Relaxed structures from a DFT study of randomly placed Si vacancies in CoSi2 (Fm-3m); 5.8 per 100 lattice sites, or 9% of the Si sites

They can include metastable forms, forms that only their symmetry keeps from distorting, and reference structures, such as a clean host or a free molecule. Many lattices were held, and may come from another functional. Learned potentials proposed many of the starting structures, and made any amorphous part.

A periodic cell (69 Co and 126 Si atoms), relaxed in PBEsol with the lattice free:
195
Lattice="5.2388 -7.8608 7.8394 -10.5392 -7.956 -2.6676 7.8389 -7.9245 -10.5033" pbc="T T T"
Si -1.428 -14.526 -11.875
Co 2.794 -13.08 -10.761
Co 5.091 -10.634 -10.692
Co -0.038 -15.803 -10.58
Co -2.689 -13.147 -10.434
Si -1.349 -17.203 -9.305
Si -3.935 -14.635 -9.266
Si 1.365 -14.466 -9.343
Si 3.918 -14.483 -9.279
Si 6.493 -9.32 -9.327
Si 1.265 -17.125 -9.247
Si -1.373 -14.566 -9.235
Si 1.39 -11.924 -9.245
Si 3.932 -11.892 -9.207
Si 6.46 -11.858 -9.247
Si 3.92 -9.28 -9.198
Co -5.076 -13.104 -8.088
Co 2.637 -15.819 -7.979
Co -0.055 -13.177 -8.036
Co 7.929 -10.643 -8.048
Co -0.032 -18.453 -7.913
Co -2.665 -15.968 -7.934
Co 5.239 -13.248 -7.892
Co 2.62 -10.576 -7.874
Co 5.28 -7.987 -7.919
Co -2.166 -9.977 -7.237
Si 3.991 -17.22 -6.725
Si -3.951 -14.547 -6.667
Si 1.252 -14.512 -6.663
Si -6.46 -11.951 -6.688
Si -1.326 -11.937 -6.662
Si -3.875 -11.697 -6.725
Si 1.259 -19.813 -6.62
Si -1.351 -17.196 -6.566
Si 1.291 -17.112 -6.64
Si 3.928 -14.562 -6.569
Si 6.599 -14.608 -6.61
Si -1.361 -14.542 -6.65
Si 1.242 -11.872 -6.608
Si 3.93 -11.917 -6.576
Si 6.596 -11.932 -6.613
Si 3.964 -9.263 -6.553
Si 6.616 -9.34 -6.646
Si 4.002 -6.617 -6.576
Si 9.176 -11.787 -6.536
Si -4.053 -9.18 -6.494
Si 1.382 -9.241 -6.542
Si 1.221 -6.576 -6.446
Co -2.426 -8.029 -5.517
Co 2.614 -18.457 -5.399
Co 7.962 -13.294 -5.362
Co -0.189 -10.382 -5.424
Co 5.263 -15.966 -5.294
Co -0.046 -15.85 -5.282
Co -2.694 -13.167 -5.341
Co 2.543 -13.207 -5.288
Co 5.282 -10.62 -5.27
Co -5.437 -10.468 -5.35
Co 2.636 -7.891 -5.234
Si -4.051 -11.795 -4.078
Si 1.291 -22.408 -3.99
Si 6.385 -19.868 -3.984
Si 1.28 -19.772 -4.016
Si 3.849 -19.816 -4.036
Si 1.264 -17.214 -3.959
Si 3.871 -17.205 -3.964
Si 9.092 -17.029 -3.971
Si 3.887 -14.579 -3.984
Si -3.989 -14.52 -4.006
Si -1.37 -14.512 -3.995
Si 6.53 -14.544 -4.008
Si 11.71 -14.479 -4.046
Si 6.6 -11.958 -3.978
Si -6.694 -11.884 -4.012
Si -1.358 -11.866 -4.01
Si 9.186 -11.878 -3.962
Si 1.206 -11.808 -4.041
Si 3.934 -9.276 -3.96
Si -3.948 -9.117 -4.022
Si 4.022 -6.504 -4.042
Si 6.505 -17.287 -3.898
Si -1.315 -17.234 -3.909
Si 1.269 -14.55 -3.948
Si 9.108 -14.507 -3.864
Si 3.901 -11.911 -3.946
Si -6.75 -9.373 -3.869
Si 6.546 -9.274 -3.93
Si -1.382 -9.193 -3.933
Si 1.228 -9.193 -3.929
Si 1.241 -6.597 -3.934
Si -1.673 -6.451 -3.85
Co 2.581 -5.197 -2.8
Co -2.659 -15.861 -2.652
Co -5.336 -13.181 -2.721
Co -0.028 -13.184 -2.667
Co -2.679 -10.546 -2.695
Co -5.36 -7.998 -2.705
Co 5.221 -7.869 -2.665
Co 5.11 -18.593 -2.578
Co 2.559 -15.894 -2.613
Co 7.719 -15.851 -2.575
Co 5.223 -13.265 -2.647
Co 10.481 -13.181 -2.607
Co -8.137 -10.739 -2.566
Co 2.534 -10.565 -2.644
Co 7.879 -10.589 -2.604
Co -0.171 -7.824 -2.621
Co 0.032 -18.59 -2.531
Co -2.94 -4.92 -2.4
Si -3.961 -6.707 -1.511
Si 1.254 -3.934 -1.489
Si -1.358 -14.515 -1.364
Si -3.938 -14.43 -1.372
Si -3.999 -11.882 -1.393
Si -1.331 -11.852 -1.359
Si -6.659 -9.314 -1.382
Si -9.235 -9.177 -1.38
Si 3.901 -9.227 -1.373
Si -6.546 -6.607 -1.392
Si 3.848 -6.56 -1.388
Si 1.259 -6.537 -1.363
Si -1.277 -3.895 -1.356
Si 1.236 -1.405 -1.399
Si -1.412 -17.254 -1.281
Si 3.873 -17.187 -1.328
Si 6.406 -17.162 -1.255
Si 1.217 -14.598 -1.266
Si 3.88 -14.559 -1.318
Si 9.121 -14.509 -1.315
Si -6.661 -11.904 -1.326
Si 1.264 -11.902 -1.298
Si 3.891 -11.903 -1.335
Si 6.511 -11.896 -1.332
Si 9.168 -11.886 -1.26
Si -1.349 -9.292 -1.306
Si 1.171 -9.28 -1.281
Si -3.963 -9.215 -1.349
Si 6.55 -9.212 -1.336
Si -1.366 -6.396 -1.3
Si 1.347 -17.28 -1.176
Si 6.414 -14.589 -1.19
Co -2.568 -7.852 -0.051
Co 2.51 -7.94 -0.067
Co -0.157 -15.933 0.045
Co 2.597 -13.267 0.041
Co 7.777 -13.204 0.038
Co -2.583 -13.072 0.022
Co -5.287 -10.56 -0.047
Co 5.23 -10.543 -0.019
Co 0.067 -5.119 0.027
Co -0.132 -10.667 0.136
Co 4.948 -15.954 0.295
Si -1.458 -14.595 1.193
Si -3.99 -14.519 1.214
Si -6.622 -11.884 1.241
Si -3.862 -9.264 1.244
Si 3.927 -9.124 1.207
Si 1.29 -6.584 1.228
Si 3.828 -6.524 1.231
Si -3.969 -11.854 1.268
Si 1.301 -11.939 1.299
Si 3.848 -11.752 1.303
Si 9.089 -11.846 1.335
Si 6.533 -9.205 1.309
Si -1.198 -9.098 1.326
Si -1.208 -6.588 1.318
Si 1.116 -14.422 1.426
Si 6.532 -11.806 1.379
Si 4 -14.254 1.466
Co -0.649 -12.721 1.965
Co 2.352 -10.277 2.342
Co -2.606 -16.007 2.446
Co -2.379 -10.69 2.441
Co -5.287 -13.219 2.533
Co 5.191 -7.77 2.529
Co 2.439 -5.206 2.575
Co 0.214 -7.961 2.681
Co 5.184 -12.918 2.83
Co 7.782 -10.558 2.792
Si -1.25 -14.466 3.713
Si -3.902 -14.591 3.769
Si -3.913 -11.869 3.805
Si 3.491 -11.678 3.814
Si 3.807 -9.11 3.769
Si 6.428 -9.116 3.834
Si 3.827 -6.474 3.84
Si -1.134 -11.906 3.973
Si -1.208 -9.361 3.953
Si 1.249 -9.433 4.077
Co 5.142 -10.558 4.967
Co -2.667 -13.219 5.107
Co 2.444 -7.772 5.081
Co 0.211 -10.846 5.516
Si 3.853 -9.153 6.364
Co 5.202 -7.868 7.739

A periodic cell (69 Co and 126 Si atoms), relaxed in PBEsol with the lattice free:
195
Lattice="7.9561 7.8667 -5.307 -10.5703 7.8431 -2.6316 -0.0349 7.7647 13.0619" pbc="T T T"
Si -1.285 14.35 -6.658
Si -4.005 14.379 -6.7
Co 0.197 10.782 -5.563
Co -2.692 13.145 -5.303
Si 1.301 9.259 -4.113
Si 6.729 9.146 -4.043
Si -3.958 9.159 -3.966
Si -1.2 9.307 -4.049
Si 3.926 11.544 -3.99
Si -6.579 11.791 -3.958
Si -3.983 11.836 -3.966
Si -1.319 11.82 -4.037
Si 1.342 14.327 -4.033
Si -1.317 14.403 -3.962
Si -4.017 14.494 -4.038
Si 1.378 11.72 -3.883
Co 5.234 7.97 -2.825
Co -5.323 7.808 -2.691
Co -2.621 10.491 -2.694
Co -5.314 13.211 -2.651
Co 2.68 5.286 -2.64
Co 0.127 8.05 -2.595
Co 2.615 10.24 -2.596
Co -7.9 10.459 -2.641
Co 0.037 13.037 -2.648
Co -2.65 15.734 -2.628
Si -1.261 3.804 -1.367
Si 1.374 3.899 -1.371
Si -6.64 6.449 -1.392
Si -4.05 6.444 -1.366
Si -1.251 6.555 -1.361
Si 3.944 6.667 -1.351
Si -9.241 9.12 -1.367
Si -3.985 9.155 -1.38
Si 6.625 9.187 -1.383
Si -3.981 11.795 -1.372
Si 1.37 14.353 -1.36
Si -3.879 3.883 -1.328
Si 1.36 6.631 -1.303
Si -6.605 9.122 -1.325
Si -1.399 9.131 -1.323
Si 4.097 9.174 -1.293
Si -1.278 11.737 -1.322
Si 1.371 11.678 -1.336
Si 3.966 11.668 -1.321
Si -6.595 11.85 -1.337
Si -1.299 14.379 -1.34
Si -4.001 14.46 -1.286
Si -1.282 17.026 -1.307
Si -3.867 17.051 -1.216
Co -5.452 4.972 -0.154
Co -2.659 2.44 -0.088
Co 0.041 5.183 -0.055
Co -2.741 7.736 -0.064
Co 0.117 10.287 -0.06
Co -7.931 7.79 -0.026
Co 2.579 8.092 -0.023
Co -5.298 10.475 -0.033
Co -2.641 13.062 -0.019
Co 2.689 13.057 -0.021
Co 0.066 15.674 -0.012
Co 5.339 10.417 0.126
Co -7.81 13.251 0.071
Co -5.393 15.853 0.106
Co -2.455 18.453 0.164
Si -1.329 3.832 1.248
Si -4.054 6.323 1.216
Si 3.928 6.775 1.248
Si -1.397 9.081 1.241
Si -1.244 11.671 1.226
Si -4.012 14.399 1.246
Si -1.419 6.412 1.26
Si 1.335 6.545 1.273
Si -9.237 9.138 1.325
Si -6.611 9.133 1.297
Si -3.998 9.112 1.254
Si 1.471 11.622 1.258
Si -9.188 11.807 1.303
Si -6.605 11.781 1.311
Si -4.037 11.837 1.307
Si 4.054 11.802 1.295
Si 6.716 11.805 1.336
Si -1.236 14.299 1.285
Si 1.413 14.414 1.314
Si 3.996 14.421 1.283
Si -1.264 16.918 1.299
Si -3.8 16.957 1.289
Si 1.29 17.112 1.309
Si 1.406 3.971 1.353
Si 1.263 9.103 1.531
Co -0.168 7.699 2.55
Co 3.016 10.19 2.522
Co -2.69 10.471 2.55
Co -0.225 18.495 2.521
Co -2.541 20.493 2.535
Co 0.047 2.641 2.631
Co -2.711 5.051 2.605
Co -5.255 7.761 2.572
Co 0.144 12.941 2.57
Co 5.353 13.166 2.649
Co -5.446 13.271 2.612
Co -2.584 15.589 2.588
Co 2.68 15.827 2.646
Co -7.921 10.456 2.659
Si -4.173 19.353 3.727
Si 1.433 11.428 3.793
Si 3.967 11.753 3.842
Si -4.101 16.804 3.846
Si -1.373 6.41 3.934
Si -3.952 6.478 3.929
Si 1.325 6.69 3.932
Co 1.259 9.023 3.939
Si -6.595 9.076 3.903
Si -3.972 9.131 3.911
Si -1.32 9.115 3.865
Si 6.467 11.628 3.909
Si -1.29 11.706 3.852
Si -4.043 11.78 3.854
Si -6.647 11.894 3.899
Si -3.906 14.3 3.888
Si -1.239 14.296 3.878
Si 3.839 14.317 3.887
Si 1.361 14.361 3.877
Si -6.75 16.628 3.918
Si -1.293 16.954 3.86
Si 1.273 17.196 3.873
Si -1.311 3.873 4.023
Si -9.169 11.783 4.023
Si 3.381 8.466 4.066
Co 4.968 10.003 4.928
Co 5.271 15.599 4.997
Co -2.725 18.249 5.014
Co -2.608 23.361 5.03
Co 0.039 20.67 5.147
Co -5.392 10.5 5.186
Co 2.584 12.917 5.189
Co -2.592 12.975 5.194
Co -7.273 13.727 5.188
Co -5.43 15.367 5.218
Co 0.069 15.681 5.18
Co 0.105 5.261 5.309
Co -2.603 7.816 5.268
Co -0.063 10.412 5.256
Co 2.182 18.784 5.385
Si 3.869 17.028 6.129
Si 1.342 9.002 6.293
Si -6.828 11.844 6.411
Si 6.621 14.188 6.373
Si 3.961 14.33 6.419
Si -3.993 16.916 6.41
Si -1.306 17.041 6.42
Si -4.014 19.551 6.432
Si -1.491 19.588 6.374
Si -4.038 9.157 6.48
Si 3.836 11.455 6.451
Si -3.975 11.711 6.527
Si -1.267 14.343 6.473
Si -3.834 14.364 6.478
Si 1.385 14.366 6.53
Si -6.581 16.88 6.492
Si 1.376 16.976 6.451
Si 1.517 6.491 6.571
Si -1.212 6.568 6.634
Si -1.293 9.09 6.632
Si -1.366 11.677 6.6
Si 1.267 11.69 6.572
Si -9.119 13.89 6.551
Co -5.395 13.207 7.549
Co 5.192 12.889 7.65
Co -7.973 15.541 7.606
Co -2.568 15.716 7.776
Co 2.774 15.767 7.781
Co -5.283 18.233 7.762
Co 2.516 10.196 7.851
Co 0.006 13.09 7.863
Co 0.306 7.799 7.986
Co -2.767 10.311 7.954
Si -6.651 11.888 8.885
Si 3.965 14.285 9.025
Si -6.701 14.352 9.033
Si -6.653 16.914 9.04
Si -1.277 9.032 9.119
Si 3.89 11.645 9.079
Si -1.28 11.657 9.124
Si 1.339 11.71 9.116
Si -4.16 11.751 9.101
Si -9.227 14.107 9.079
Si -3.948 14.325 9.051
Si 1.369 14.417 9.123
Si -1.066 6.401 9.199
Si -1.28 14.43 9.166
Co 0.125 10.267 10.328
Co -2.623 12.968 10.395
Si -1.273 8.983 11.655
Si 1.372 8.965 11.69

A periodic cell (69 Co and 126 Si atoms), relaxed in PBEsol with the lattice free:
195
Lattice="10.5253 -2.6282 7.8925 2.6298 13.136 0.0003 -5.2384 2.6233 13.1202" pbc="T T T"
Si 1.315 1.31 1.28
Si 1.277 3.891 1.327
Si 1.373 9.274 1.261
Co 2.554 5.336 2.488
Co 2.473 -0.07 2.631
Co 2.805 10.662 2.551
Co 0.085 2.491 2.74
Si 3.894 3.872 3.774
Si 1.416 9.247 3.848
Si 3.907 1.239 3.852
Si 1.291 4.019 3.911
Si 3.939 6.577 3.85
Si 6.558 6.597 3.933
Si 4.022 9.209 3.949
Si 6.606 9.213 3.894
Si 1.327 11.83 3.906
Si -1.366 1.271 3.97
Si 1.333 6.569 3.969
Si 6.602 11.797 3.964
Si 4.105 11.678 4.109
Co 2.512 2.52 5.079
Co 5.187 5.169 5.123
Co 5.305 -0.005 5.221
Co 2.684 7.906 5.233
Co 0.001 10.496 5.183
Co 2.743 13.12 5.181
Co 7.897 2.65 5.289
Co -0.014 5.291 5.325
Co 7.783 8.035 5.381
Co 5.433 10.363 5.441
Si 3.875 3.849 6.423
Si 6.622 -1.32 6.545
Si -1.285 1.274 6.542
Si 3.898 1.296 6.508
Si 6.501 6.503 6.451
Si 4.006 6.57 6.538
Si 1.322 9.2 6.525
Si 9.301 9.3 6.493
Si 1.35 11.814 6.535
Si 1.299 1.303 6.586
Si 6.596 1.291 6.602
Si 9.202 1.352 6.617
Si -1.313 3.927 6.625
Si 1.292 3.876 6.55
Si 6.542 3.966 6.562
Si 9.201 4.039 6.579
Si 1.338 6.625 6.583
Si 9.195 6.617 6.559
Si 3.961 11.751 6.639
Si 6.591 11.894 6.599
Si -1.234 6.627 6.717
Si 3.997 9.135 6.651
Co 5.203 2.614 7.845
Co 2.674 5.225 7.79
Co 10.538 7.919 7.825
Co 7.815 10.431 7.79
Co 7.958 -0.052 7.942
Co 2.609 0.036 7.928
Co -0.031 2.566 7.948
Co 10.556 2.694 7.935
Co 7.798 5.367 7.916
Co 5.469 7.904 7.879
Co 2.574 10.426 7.934
Co 0.024 13.14 7.88
Co 0.115 7.993 8.054
Si 1.357 3.925 9.13
Si 4.023 6.618 9.096
Si 9.292 -1.413 9.235
Si 6.579 1.321 9.18
Si 6.589 3.904 9.179
Si 3.983 3.999 9.192
Si 9.173 3.977 9.184
Si 1.361 6.466 9.203
Si 9.269 6.55 9.165
Si -1.402 9.218 9.214
Si 4.029 9.213 9.199
Si 9.162 9.156 9.158
Si 11.843 9.185 9.203
Si 1.322 11.822 9.244
Si 3.904 11.823 9.216
Si 6.561 11.823 9.201
Si 9.142 11.771 9.152
Si -1.269 1.22 9.327
Si 1.329 1.324 9.302
Si 9.283 1.253 9.27
Si 3.888 1.397 9.263
Si -1.347 3.824 9.329
Si -1.178 6.484 9.287
Si 6.507 9.313 9.3
Si -1.381 11.892 9.287
Co 10.678 5.198 10.398
Co 5.389 5.373 10.438
Co 7.794 7.774 10.408
Co 2.586 7.931 10.381
Co 5.252 0.025 10.485
Co 7.93 2.594 10.517
Co -2.655 7.759 10.481
Co 0.001 10.442 10.497
Co 10.461 10.467 10.48
Co 2.595 2.809 10.637
Co 0.139 5.059 10.642
Co 5.182 10.642 10.643
Co -2.712 2.414 10.722
Co 2.737 13.076 10.706
Si 9.274 6.515 11.733
Si 3.891 6.569 11.735
Si 6.593 1.294 11.834
Si -3.969 3.919 11.814
Si 9.278 3.946 11.794
Si 4.098 4.013 11.758
Si 6.65 3.96 11.83
Si -1.248 6.527 11.809
Si 1.349 6.581 11.757
Si -1.348 9.113 11.795
Si 9.138 9.123 11.763
Si 3.929 9.185 11.801
Si 6.556 9.179 11.818
Si 1.391 9.253 11.803
Si 6.628 11.843 11.847
Si 9.204 11.824 11.817
Si 1.232 11.871 11.84
Si 3.923 1.316 11.866
Si 9.231 1.278 11.875
Si 1.363 1.406 11.873
Si -1.324 3.876 11.858
Si 6.637 6.539 11.899
Si -1.291 11.678 11.887
Si -1.16 1.371 11.96
Co 2.486 5.062 13.02
Co -0.185 13.341 13.048
Co 5.301 2.626 13.144
Co -2.659 5.276 13.066
Co 5.206 7.825 13.107
Co 0.089 7.91 13.093
Co 7.909 10.491 13.136
Co 2.744 10.679 13.057
Co 5.169 13.006 13.095
Co -2.386 15.525 13.147
Co 7.862 -0.008 13.208
Co 0.238 2.923 13.25
Co 8.012 5.252 13.196
Co -2.682 10.391 13.159
Si 1.277 1.262 14.347
Si 3.978 3.959 14.349
Si 1.409 9.281 14.35
Si -1.421 3.92 14.443
Si 1.362 6.545 14.378
Si 3.876 6.494 14.355
Si -1.292 6.579 14.367
Si -1.235 9.205 14.404
Si 3.971 9.221 14.414
Si 6.57 9.176 14.41
Si -1.293 11.823 14.402
Si 1.295 11.939 14.354
Si 3.824 1.347 14.473
Si 6.556 1.316 14.541
Si 6.654 3.917 14.477
Si 6.59 6.561 14.453
Si 9.216 9.181 14.469
Si 6.564 11.792 14.511
Si 9.141 11.85 14.518
Si 1.288 14.519 14.453
Si 9.233 6.627 14.553
Si 4.043 11.725 14.575
Co 2.202 3.037 15.277
Co 0.097 5.106 15.553
Co 5.225 5.224 15.716
Co 2.644 7.899 15.71
Co 0.072 10.549 15.678
Co 2.672 13.164 15.718
Co 7.799 7.97 15.849
Co 5.132 0.056 15.866
Co 7.956 2.608 15.89
Co 5.361 10.345 15.928
Si 1.508 1.418 16.935
Si 3.825 3.835 16.947
Si 1.316 6.528 16.975
Si 3.945 6.554 17.047
Si 6.469 3.88 17.075
Si 1.303 4 17.093
Si 6.565 6.519 17.087
Si 3.826 9.267 17.15
Si 9.242 11.849 17.053
Si 4.027 11.864 17.097
Si 6.595 1.253 17.154
Si 6.728 11.617 17.205
Co 5.103 2.514 18.331
Co 5.289 7.987 18.287
Co 5.472 13.256 18.262
Co 8.326 10.801 18.803
Si 6.481 3.875 19.649
Si 6.554 6.583 19.613
Si 6.689 9.252 19.603
Si 6.618 11.866 19.719
Si 4.053 1.222 19.832
